Relaxed structures: Sc3Ru4Sb

In Sc3Ru4Sb, every Sc atom was replaced by Ti, Y or Hf. Each began in the structure of Sc3Ru4Sb, and the atoms and the lattice relaxed within its symmetry.

Sc3Ru4Sb (R-3m), relaxed in PBEsol (GPAW):
{"group": "R-3m", "cell": {"a": 4.486, "c": 21.836}, "sites": [["Ru", "6c", 0, 0, 0.1258], ["Ru", "6c", 0, 0, 0.3769], ["Sb", "3b", 0, 0, 0.5], ["Sc", "3a", 0, 0, 0], ["Sc", "6c", 0, 0, 0.2493]]}

Sc3Ru4Sb (R-3m), relaxed in BEEF-vdW (VASP):
{"group": "R-3m", "cell": {"a": 4.553, "c": 22.161}, "sites": [["Ru", "6c", 0, 0, 0.1258], ["Ru", "6c", 0, 0, 0.3769], ["Sb", "3b", 0, 0, 0.5], ["Sc", "3a", 0, 0, 0], ["Sc", "6c", 0, 0, 0.2492]]}

Ti3Ru4Sb (R-3m), relaxed in PBEsol (GPAW):
{"group": "R-3m", "cell": {"a": 4.338, "c": 21.476}, "sites": [["Ru", "6c", 0, 0, 0.123], ["Ru", "6c", 0, 0, 0.3736], ["Sb", "3b", 0, 0, 0.5], ["Ti", "3a", 0, 0, 0], ["Ti", "6c", 0, 0, 0.2523]]}

Ti3Ru4Sb (R-3m), relaxed in BEEF-vdW (VASP):
{"group": "R-3m", "cell": {"a": 4.394, "c": 21.753}, "sites": [["Ru", "6c", 0, 0, 0.1229], ["Ru", "6c", 0, 0, 0.3735], ["Sb", "3b", 0, 0, 0.5], ["Ti", "3a", 0, 0, 0], ["Ti", "6c", 0, 0, 0.2523]]}

Y3Ru4Sb (R-3m), relaxed in PBEsol (GPAW):
{"group": "R-3m", "cell": {"a": 4.673, "c": 22.871}, "sites": [["Ru", "6c", 0, 0, 0.1274], ["Ru", "6c", 0, 0, 0.3796], ["Sb", "3b", 0, 0, 0.5], ["Y", "3a", 0, 0, 0], ["Y", "6c", 0, 0, 0.2473]]}

Y3Ru4Sb (R-3m), relaxed in BEEF-vdW (VASP):
{"group": "R-3m", "cell": {"a": 4.76, "c": 23.242}, "sites": [["Ru", "6c", 0, 0, 0.1273], ["Ru", "6c", 0, 0, 0.3796], ["Sb", "3b", 0, 0, 0.5], ["Y", "3a", 0, 0, 0], ["Y", "6c", 0, 0, 0.2471]]}

Hf3Ru4Sb (R-3m), relaxed in PBEsol (GPAW):
{"group": "R-3m", "cell": {"a": 4.516, "c": 22.306}, "sites": [["Hf", "3a", 0, 0, 0], ["Hf", "6c", 0, 0, 0.2491], ["Ru", "6c", 0, 0, 0.1239], ["Ru", "6c", 0, 0, 0.3745], ["Sb", "3b", 0, 0, 0.5]]}

Hf3Ru4Sb (R-3m), relaxed in BEEF-vdW (VASP):
{"group": "R-3m", "cell": {"a": 4.573, "c": 22.582}, "sites": [["Hf", "3a", 0, 0, 0], ["Hf", "6c", 0, 0, 0.2492], ["Ru", "6c", 0, 0, 0.1235], ["Ru", "6c", 0, 0, 0.3742], ["Sb", "3b", 0, 0, 0.5]]}

Ti3Ru4Sb (R-3m), held on the lattice of Sc3Ru4Sb, relaxed in r2SCAN (VASP):
{"group": "R-3m", "cell": {"a": 4.527, "c": 22.019}, "sites": [["Ru", "6c", 0, 0, 0.1218], ["Ru", "6c", 0, 0, 0.3729], ["Sb", "3b", 0, 0, 0.5], ["Ti", "3a", 0, 0, 0], ["Ti", "6c", 0, 0, 0.2525]]}

Ti3Ru4Sb (R-3m), held on the lattice of Sc3Ru4Sb, relaxed in PBEsol (GPAW):
{"group": "R-3m", "cell": {"a": 4.486, "c": 21.835}, "sites": [["Ru", "6c", 0, 0, 0.1223], ["Ru", "6c", 0, 0, 0.373], ["Sb", "3b", 0, 0, 0.5], ["Ti", "3a", 0, 0, 0], ["Ti", "6c", 0, 0, 0.2526]]}

Ti3Ru4Sb (R-3m), held on the lattice of Sc3Ru4Sb, relaxed in BEEF-vdW (VASP):
{"group": "R-3m", "cell": {"a": 4.553, "c": 22.162}, "sites": [["Ru", "6c", 0, 0, 0.1214], ["Ru", "6c", 0, 0, 0.3726], ["Sb", "3b", 0, 0, 0.5], ["Ti", "3a", 0, 0, 0], ["Ti", "6c", 0, 0, 0.2526]]}
